Relaxed structures: Fm-3m Al(111) on Pm-3m FeNi3(111)

3 cells of Al(111) on 1 of FeNi3(111), with [11-2] along [10-1]; the film is strained by +1.7% and +1.7% in the plane and −1.2% along its normal. The learned potential PET-MAD placed the film on the substrate, for up to three pairs of terminations. DFT then relaxed up to 6 Å on each side of the interface, with the rest of the substrate held and the rest of the film rigid, and the same atoms of each slab alone.

The interface (Al18Fe6Ni18), relaxed in r2SCAN+rVV10:
42
Lattice="4.9563 0 0 -2.4781 4.2923 0 0 0 38.4" pbc="T T F"
Ni 0 1.431 7.423
Fe 2.478 1.431 7.423
Ni -1.239 3.577 7.423
Ni 1.239 3.577 7.423
Ni 1.239 0.715 9.447
Ni 3.717 0.715 9.447
Fe 0 2.861 9.447
Ni 2.478 2.861 9.447
Fe 0 0 11.47
Ni 2.478 0 11.47
Ni -1.239 2.146 11.47
Ni 1.239 2.146 11.47
Ni -0.007 1.43 13.492
Fe 2.478 1.429 13.488
Ni -1.236 3.58 13.49
Ni 1.241 3.572 13.492
Ni 1.229 0.737 15.501
Ni 3.701 0.691 15.506
Fe -0.002 2.859 15.536
Ni 2.507 2.857 15.5
Ni 1.299 2.222 17.523
Ni -0.105 4.291 17.55
Fe 2.476 4.287 17.53
Ni 3.763 2.045 17.552
Al 3.381 0.041 19.634
Al 0.81 1.415 19.629
Al -1.654 2.949 19.635
Al 0.018 0.031 21.927
Al 2.491 1.465 21.886
Al 0.023 2.889 21.885
Al 1.659 0.011 24.196
Al -0.819 1.442 24.196
Al 1.659 2.873 24.196
Al 3.311 0.011 26.465
Al 0.833 1.442 26.465
Al -1.645 2.873 26.465
Al 0.012 0.007 28.73
Al 2.49 1.438 28.73
Al 0.012 2.869 28.73
Al 1.665 0.001 31.025
Al -0.813 1.432 31.025
Al 1.665 2.863 31.025

The strained slab of Fm-3m Al(111) alone (Al18), relaxed in r2SCAN+rVV10:
18
Lattice="4.9563 0 0 -2.4781 4.2923 0 0 0 25.6" pbc="T T F"
Al 3.339 0.053 7.054
Al 0.861 1.484 7.054
Al -1.617 2.915 7.054
Al 0.021 0.03 9.368
Al 2.499 1.461 9.368
Al 0.02 2.892 9.368
Al 1.672 0.027 11.666
Al -0.806 1.458 11.666
Al 1.672 2.889 11.666
Al 3.324 0.027 13.934
Al 0.846 1.458 13.934
Al -1.632 2.889 13.934
Al 0.024 0.024 16.2
Al 2.502 1.454 16.2
Al 0.024 2.885 16.2
Al 1.678 0.018 18.495
Al -0.801 1.448 18.495
Al 1.677 2.879 18.495
